Relaxed point defects in Li2TaNbO6 (R3)

Each is one defect in a periodic cell, named by the atoms that it adds and removes. Nearby atoms may have rearranged, and its site needn't be the most stable one. Unless it was free, the lattice is the bulk crystal's, which may come from another functional.

Ti in place of one Ta atom (Li16Nb8O48Ta7Ti, charge +1), loosely relaxed in r2SCAN:
80
Lattice="-5.1363 -8.8963 0 -10.2726 0 0 -5.1363 -2.9654 -9.2268" pbc="T T T"
Li -5.165 -2.952 -9.162
Li -12.855 -7.433 -9.089
Ta -12.87 -10.412 -8.565
Ti -10.151 -6.189 -8.559
Ta -17.968 -10.373 -8.534
Ta -15.413 -5.926 -8.55
O -11.429 -4.729 -8.332
O -8.792 -2.898 -7.67
O -16.32 -10.637 -7.595
O -11.232 -10.608 -7.612
O -13.514 -8.895 -7.615
O -8.351 -8.847 -7.618
O -11.225 -7.352 -7.616
O -16.422 -7.26 -7.636
O -13.776 -6.179 -7.613
O -8.629 -6.099 -7.561
O -5.803 -4.414 -7.615
O -13.851 -2.807 -7.64
Li -15.409 -8.811 -6.996
Li -12.934 -4.485 -6.985
Li -7.716 -4.446 -6.952
Li -10.262 -8.949 -6.924
Nb -12.792 -7.432 -6.235
Nb -7.717 -7.377 -6.232
Nb -5.138 -2.965 -6.222
Nb -10.164 -2.824 -6.15
O -11.882 -3.232 -5.414
O -9.616 -10.327 -5.299
O -16.941 -8.779 -5.329
O -11.826 -8.78 -5.271
O -14.488 -7.62 -5.313
O -9.347 -7.63 -5.281
O -12.142 -5.886 -5.325
O -7.027 -5.873 -5.268
O -14.38 -4.316 -5.332
O -9.268 -4.296 -5.313
O -6.811 -3.168 -5.299
O -14.625 -10.29 -5.225
Li -15.363 -5.903 -4.634
Li -10.248 -5.931 -4.575
Li -12.84 -1.515 -4.602
Li -7.597 -1.485 -4.601
Ta -15.492 -8.814 -3.958
Ta -12.814 -4.464 -3.965
Ta -10.259 -8.893 -3.909
Ta -7.687 -4.442 -3.91
O -3.167 -2.901 -3.083
O -8.604 -9.096 -3.001
O -13.773 -8.976 -2.994
O -10.919 -7.359 -3.012
O -5.856 -7.321 -3.01
O -13.841 -5.763 -3.023
O -8.685 -5.778 -3.01
O -11.171 -4.649 -3.018
O -6.049 -4.587 -2.97
O -11.206 -1.328 -3.043
O -6.125 -1.344 -2.966
O -8.318 -2.903 -2.931
Li -5.032 -2.939 -2.352
Li -7.756 -7.424 -2.308
Li -12.802 -7.316 -2.328
Li -10.284 -2.968 -2.309
Nb -7.82 -1.291 -1.716
Nb -10.258 -5.912 -1.601
Nb -5.161 -5.946 -1.608
Nb -2.567 -1.504 -1.606
O -12.187 -8.735 -0.757
O -7.037 -8.841 -0.688
O -9.277 -7.299 -0.705
O -14.421 -7.249 -0.67
O -11.924 -6.106 -0.677
O -6.819 -6.134 -0.664
O -9.568 -4.387 -0.687
O -4.466 -4.397 -0.713
O -11.789 -2.857 -0.723
O -4.171 -1.774 -0.71
O -9.373 -1.644 -0.679
O -6.714 -2.53 -0.327
Li -5.148 -0.123 -0.072
Li -12.784 -4.453 -0.008

Ti in place of one Ta atom (Li16Nb8O48Ta7Ti, charge +3), loosely relaxed in r2SCAN:
80
Lattice="-5.1363 -8.8963 0 -10.2726 0 0 -5.1363 -2.9654 -9.2268" pbc="T T T"
Li -13.073 -7.512 -9.201
Li -5.121 -2.964 -9.154
Ti -10.623 -6.315 -8.858
Ta -17.991 -10.384 -8.526
Ta -12.791 -10.349 -8.539
Ta -15.463 -5.908 -8.511
O -9.127 -5 -8.4
O -10.421 -4.636 -7.765
O -16.319 -10.643 -7.611
O -11.148 -10.532 -7.602
O -13.51 -8.818 -7.639
O -8.348 -8.796 -7.617
O -11.275 -7.361 -7.593
O -16.527 -7.229 -7.596
O -13.82 -6.146 -7.594
O -5.819 -4.366 -7.611
O -13.832 -2.827 -7.602
O -8.653 -2.707 -7.541
Li -15.378 -8.89 -7.16
Li -10.234 -8.897 -6.894
Li -13.055 -4.483 -6.793
Li -7.616 -4.268 -6.826
Nb -12.843 -7.448 -6.211
Nb -10.181 -2.887 -6.164
Nb -5.131 -2.929 -6.217
Nb -7.62 -7.591 -6.096
O -7.102 -5.905 -5.37
O -11.896 -3.25 -5.394
O -9.601 -10.308 -5.26
O -14.561 -7.623 -5.293
O -9.368 -7.624 -5.325
O -12.191 -5.882 -5.34
O -14.394 -4.279 -5.284
O -9.24 -4.322 -5.316
O -6.784 -3.186 -5.291
O -14.682 -10.315 -5.219
O -16.987 -8.914 -5.184
O -11.863 -8.769 -5.25
Li -10.264 -5.942 -4.652
Li -5.152 -5.858 -4.666
Li -12.871 -1.638 -4.651
Li -7.631 -1.54 -4.563
Ta -10.286 -8.901 -3.897
Ta -15.307 -8.836 -3.91
Ta -12.808 -4.481 -3.934
Ta -7.716 -4.476 -3.925
O -6.026 -4.695 -3.062
O -10.94 -7.37 -3.004
O -5.831 -7.405 -2.973
O -13.81 -5.8 -3.006
O -8.687 -5.808 -2.99
O -11.16 -4.651 -3.018
O -8.347 -2.925 -3.023
O -3.162 -2.902 -3.039
O -11.141 -1.372 -2.96
O -6.118 -1.352 -2.96
O -8.652 -9.121 -2.909
O -13.706 -9.049 -2.947
Li -5.096 -3.011 -2.78
Li -12.793 -7.37 -2.285
Li -7.744 -7.411 -2.272
Li -10.185 -3.059 -2.32
Nb -2.35 -1.442 -1.731
Nb -5.134 -5.98 -1.645
Nb -10.265 -5.946 -1.628
Nb -7.755 -1.47 -1.6
O -7.013 -8.823 -0.672
O -14.395 -7.285 -0.673
O -9.224 -7.243 -0.675
O -11.929 -6.215 -0.691
O -6.776 -6.08 -0.682
O -9.727 -4.373 -0.67
O -4.405 -4.417 -0.691
O -6.889 -2.978 -0.686
O -9.413 -1.694 -0.688
O -12.179 -8.912 -0.61
O -11.949 -2.823 -0.611
O -4.215 -1.576 -0.56
Li -12.783 -4.544 -0.129
Li -10.292 -8.754 -0.01

Ti in place of one Ta atom (Li16Nb8O48Ta7Ti, atomic moments summing to 0.8 μB), loosely relaxed in r2SCAN:
80
Lattice="-5.1363 -8.8963 0 -10.2726 0 0 -5.1363 -2.9654 -9.2268" pbc="T T T"
Li -12.808 -7.391 -9.195
Li -7.698 -7.399 -9.213
Li -5.153 -2.979 -9.217
Ta -18.003 -10.394 -8.569
Ta -12.845 -10.373 -8.551
Ti -10.216 -6.068 -8.623
Ta -15.415 -5.916 -8.552
O -16.328 -10.646 -7.636
O -11.195 -10.559 -7.619
O -8.359 -8.873 -7.625
O -13.502 -8.844 -7.632
O -16.412 -7.266 -7.64
O -11.262 -7.237 -7.646
O -8.65 -6.15 -7.636
O -13.771 -6.112 -7.616
O -10.96 -4.492 -7.588
O -5.816 -4.395 -7.632
O -13.847 -2.831 -7.632
O -8.714 -2.824 -7.631
Li -7.727 -4.458 -6.995
Li -15.411 -8.879 -6.941
Li -10.267 -8.877 -6.948
Li -12.877 -4.456 -6.942
Nb -12.825 -7.394 -6.242
Nb -7.713 -7.392 -6.242
Nb -5.146 -2.953 -6.225
Nb -10.245 -2.913 -6.196
O -14.718 -10.295 -5.299
O -9.609 -10.32 -5.303
O -16.965 -8.751 -5.322
O -11.834 -8.748 -5.31
O -14.499 -7.612 -5.319
O -9.373 -7.619 -5.31
O -12.172 -5.852 -5.312
O -7.045 -5.861 -5.31
O -14.416 -4.301 -5.298
O -9.292 -4.318 -5.315
O -11.929 -3.164 -5.311
O -6.821 -3.16 -5.313
Li -12.828 -10.357 -4.577
Li -7.695 -10.361 -4.587
Li -15.403 -5.936 -4.61
Li -10.278 -5.938 -4.59
Ta -15.415 -8.878 -3.924
Ta -10.277 -8.886 -3.933
Ta -12.847 -4.435 -3.934
Ta -7.707 -4.44 -3.938
O -13.767 -9.079 -3.006
O -8.627 -9.08 -3.002
O -10.937 -7.358 -3.02
O -5.818 -7.348 -3.023
O -13.84 -5.792 -3.026
O -8.702 -5.782 -3.022
O -11.199 -4.629 -3.001
O -6.063 -4.625 -2.998
O -8.38 -2.915 -3.022
O -3.238 -2.913 -3.014
O -11.273 -1.328 -3.028
O -6.135 -1.335 -3.018
Li -12.835 -7.422 -2.356
Li -7.707 -7.409 -2.341
Li -10.288 -2.941 -2.335
Li -5.137 -2.948 -2.272
Nb -10.27 -5.913 -1.614
Nb -5.14 -5.936 -1.631
Nb -7.687 -1.505 -1.602
Nb -2.601 -1.479 -1.599
O -12.168 -8.842 -0.692
O -7.048 -8.831 -0.69
O -14.414 -7.287 -0.69
O -9.27 -7.266 -0.69
O -11.935 -6.14 -0.688
O -6.801 -6.133 -0.696
O -9.601 -4.386 -0.689
O -4.447 -4.408 -0.711
O -11.839 -2.824 -0.697
O -6.687 -2.821 -0.688
O -9.375 -1.684 -0.697
O -4.246 -1.691 -0.678
Li -10.246 -8.903 -0.03

Ti in place of one Ta atom (Li16Nb8O48Ta7Ti, charge +2, atomic moments summing to 0.8 μB), loosely relaxed in r2SCAN:
80
Lattice="-5.1363 -8.8963 0 -10.2726 0 0 -5.1363 -2.9654 -9.2268" pbc="T T T"
Li -12.898 -7.528 -9.071
Li -5.162 -2.96 -9.145
Ti -10.046 -6.262 -8.6
Ta -17.969 -10.385 -8.531
Ta -12.86 -10.418 -8.548
Ta -15.409 -5.92 -8.538
O -11.537 -4.848 -8.427
O -8.79 -2.889 -7.654
O -16.313 -10.675 -7.607
O -11.22 -10.6 -7.599
O -13.496 -8.886 -7.615
O -8.341 -8.853 -7.62
O -16.407 -7.266 -7.628
O -11.211 -7.306 -7.637
O -13.761 -6.162 -7.613
O -8.588 -6.106 -7.555
O -5.799 -4.409 -7.612
O -13.854 -2.814 -7.632
Li -15.404 -8.827 -7.035
Li -10.256 -8.938 -6.915
Li -13.02 -4.448 -6.883
Li -7.709 -4.432 -6.935
Nb -12.806 -7.421 -6.223
Nb -7.708 -7.37 -6.226
Nb -5.14 -2.954 -6.218
Nb -10.162 -2.815 -6.129
O -11.889 -3.227 -5.407
O -9.62 -10.327 -5.281
O -16.955 -8.801 -5.333
O -11.822 -8.768 -5.277
O -14.5 -7.606 -5.323
O -9.34 -7.639 -5.278
O -12.142 -5.871 -5.328
O -7.022 -5.879 -5.252
O -14.381 -4.303 -5.319
O -9.268 -4.296 -5.314
O -6.815 -3.18 -5.299
O -14.624 -10.277 -5.206
Li -12.72 -10.39 -4.669
Li -15.362 -5.891 -4.644
Li -10.243 -5.926 -4.588
Li -2.594 -1.526 -4.602
Ta -15.542 -8.818 -3.983
Ta -12.811 -4.458 -3.952
Ta -10.265 -8.885 -3.903
Ta -7.684 -4.428 -3.898
O -3.166 -2.896 -3.062
O -8.623 -9.105 -2.974
O -13.787 -8.901 -3.015
O -10.917 -7.353 -3.011
O -5.872 -7.318 -3.017
O -13.846 -5.764 -3.033
O -8.689 -5.775 -3.014
O -11.172 -4.64 -3.005
O -11.214 -1.309 -3.011
O -6.149 -1.336 -2.954
O -6.059 -4.576 -2.938
O -8.329 -2.885 -2.941
Li -5.043 -2.939 -2.418
Li -7.771 -7.42 -2.304
Li -12.782 -7.262 -2.316
Li -10.291 -2.971 -2.302
Nb -7.885 -1.217 -1.801
Nb -5.161 -5.98 -1.625
Nb -10.245 -5.9 -1.611
Nb -2.585 -1.511 -1.585
O -7.047 -8.854 -0.67
O -12.171 -8.776 -0.738
O -14.413 -7.276 -0.681
O -9.246 -7.276 -0.705
O -11.91 -6.146 -0.681
O -6.797 -6.141 -0.653
O -9.573 -4.382 -0.679
O -4.385 -4.44 -0.715
O -11.796 -2.848 -0.706
O -4.217 -1.775 -0.661
O -9.359 -1.654 -0.686
O -6.708 -2.554 -0.334
Li -10.24 -8.9 -0.156
Li -12.717 -4.5 -0.017

Ti in place of one Ta atom (Li38Nb19O114Ta18Ti, charge -1), relaxed in r2SCAN:
190
Lattice="7.7044 10.379 4.6134 12.8407 -1.4827 -4.6134 -5.1363 11.8617 -4.6134" pbc="T T T"
Li 7.706 10.379 -9.204
O 9.36 7.226 -7.629
O 7.04 8.941 -7.626
O 4.144 10.521 -7.631
O 9.283 10.522 -7.625
O 6.79 11.675 -7.623
O 9.608 13.392 -7.632
Li 5.137 8.899 -6.945
Li 10.272 8.897 -6.945
Li 7.707 13.345 -6.945
Nb 10.272 5.93 -6.231
Nb 2.568 10.381 -6.231
Nb 7.705 10.38 -6.227
Nb 10.275 14.828 -6.232
O 11.166 1.284 -5.31
O 11.272 4.583 -5.311
O 8.603 5.732 -5.314
O 5.804 7.474 -5.308
O 10.934 7.474 -5.309
O 3.574 9.035 -5.31
O 8.706 9.029 -5.308
O 0.9 10.186 -5.312
O 6.035 10.185 -5.31
O 11.17 10.183 -5.309
O -1.901 11.928 -5.309
O 3.233 11.923 -5.313
O 8.374 11.921 -5.308
O 6.14 13.478 -5.309
O 11.279 13.48 -5.313
O 8.606 14.627 -5.311
O 10.941 16.366 -5.311
O 13.849 17.925 -5.309
Li 10.271 2.963 -4.59
Li 2.569 7.417 -4.589
Li 7.706 7.41 -4.578
Li 12.839 7.411 -4.589
Li 0 11.865 -4.59
Li 5.134 11.864 -4.578
Li 10.277 11.865 -4.578
Li 7.709 16.308 -4.589
Li 12.845 16.309 -4.59
Ta 10.272 0.002 -3.935
Ta 12.844 4.435 -3.945
Ta 7.699 4.457 -3.927
Ta -0.014 8.901 -3.945
Ta 5.142 8.9 -3.928
Ta 10.267 8.902 -3.928
Ta -2.567 13.345 -3.935
Ta 2.578 13.346 -3.927
Ta 7.703 13.339 -3.928
Ta 12.836 13.336 -3.926
Ta 10.283 17.803 -3.945
Ta 15.408 17.793 -3.935
O 9.605 1.529 -3.016
O 6.711 3.105 -3.02
O 11.848 3.103 -3.018
O 4.226 4.266 -3.018
O 9.361 4.258 -3.018
O 14.497 4.261 -3.018
O 1.905 5.981 -3.022
O 7.039 5.977 -3.021
O 12.176 5.97 -3.022
O -0.992 7.556 -3.02
O 4.144 7.56 -3.02
O 9.28 7.556 -3.015
O 14.413 7.556 -3.022
O 1.649 8.712 -3.019
O 6.791 8.713 -3.007
O 11.925 8.707 -3.018
O -0.669 10.429 -3.018
O 4.472 10.427 -3.015
O 9.603 10.423 -3.008
O 14.738 10.426 -3.021
O 1.574 12.005 -3.02
O 6.717 12.002 -3.01
O 11.849 12.005 -3.021
O -0.912 13.16 -3.014
O 4.223 13.158 -3.019
O 9.361 13.156 -3.013
O 14.5 13.157 -3.018
O 1.902 14.877 -3.021
O 7.042 14.872 -3.02
O 12.178 14.876 -3.02
O 4.148 16.448 -3.021
O 9.287 16.456 -3.021
O 14.418 16.451 -3.016
O 6.794 17.601 -3.02
O 11.933 17.607 -3.015
O 9.608 19.323 -3.02
Li 7.702 1.483 -2.335
Li 0.003 5.925 -2.335
Li 5.143 5.937 -2.332
Li 10.271 5.93 -2.335
Li 15.414 5.938 -2.334
Li 2.569 10.385 -2.335
Li 12.834 10.384 -2.332
Li 0.002 14.832 -2.335
Li 5.139 14.821 -2.332
Li 10.277 14.827 -2.335
Li 15.412 14.826 -2.335
Li 7.698 19.278 -2.334
Li 7.701 10.379 -2.218
Nb -0.009 2.93 -1.636
Nb 5.134 2.964 -1.617
Nb 10.273 2.966 -1.615
Nb 2.568 7.422 -1.617
Nb 7.718 7.446 -1.59
Nb 12.835 7.41 -1.617
Nb 18.013 7.424 -1.637
Nb 5.158 11.836 -1.59
Nb 0 11.862 -1.614
Nb 10.238 11.857 -1.589
Nb 15.413 11.861 -1.617
Nb 2.568 16.314 -1.617
Nb 7.712 16.308 -1.617
Nb 12.841 16.311 -1.615
Nb 5.11 20.786 -1.637
O 1.002 1.615 -0.682
O 6.139 1.619 -0.701
O 3.467 2.769 -0.696
O 8.603 2.77 -0.7
O 0.652 4.499 -0.703
O 5.8 4.504 -0.698
O 10.943 4.507 -0.7
O 3.566 6.067 -0.7
O 8.712 6.064 -0.697
O 13.844 6.065 -0.7
O 0.898 7.217 -0.701
O 6.032 7.213 -0.701
O 11.169 7.223 -0.694
O 16.322 7.208 -0.704
O 3.241 8.955 -0.693
O 8.351 8.952 -0.679
O 13.509 8.951 -0.699
O 18.645 8.958 -0.684
O 1.001 10.511 -0.7
O 6.147 10.533 -0.679
O 11.282 10.514 -0.7
O 16.411 10.514 -0.694
O 3.464 11.663 -0.698
O 8.617 11.653 -0.676
O 13.744 11.665 -0.7
O 0.668 13.404 -0.699
O 5.801 13.409 -0.7
O 10.939 13.408 -0.697
O 16.074 13.403 -0.701
O 3.57 14.965 -0.698
O 8.704 14.957 -0.693
O 13.843 14.961 -0.699
O 0.901 16.113 -0.702
O 6.039 16.118 -0.701
O 11.171 16.117 -0.701
O 3.235 17.852 -0.694
O 8.371 17.853 -0.699
O 6.14 19.427 -0.703
O 3.465 20.563 -0.684
Li 2.559 4.447 0.015
Li 7.705 4.451 0.021
Li 5.196 8.919 0.038
Li 10.224 8.932 0.042
Li 15.416 8.888 0.015
Li 2.572 13.344 0.021
Li 7.699 13.285 0.042
Li 12.839 13.342 0.021
Li 5.142 17.802 0.016
Ta 5.136 5.938 0.673
Ta 10.27 5.932 0.68
Ta 2.57 10.382 0.68
Ti 7.703 10.381 0.74
Ta 12.835 10.376 0.673
Ta 5.142 14.825 0.674
Ta 10.273 14.825 0.68
O 4.143 4.593 1.591
O 6.79 5.748 1.594
O 9.605 7.444 1.608
O 4.473 7.46 1.595
O 11.848 9.04 1.595
O 6.701 9.07 1.603
O 4.21 10.202 1.611
O 9.338 10.165 1.605
O 14.495 10.189 1.593
O 7.072 11.901 1.604
O 12.173 11.905 1.592
O 4.149 13.486 1.593
O 9.296 13.493 1.608
O 6.792 14.638 1.597
O 4.474 16.357 1.591
Li 7.7 7.443 2.254
Li 10.254 11.846 2.253
Li 5.165 11.853 2.258
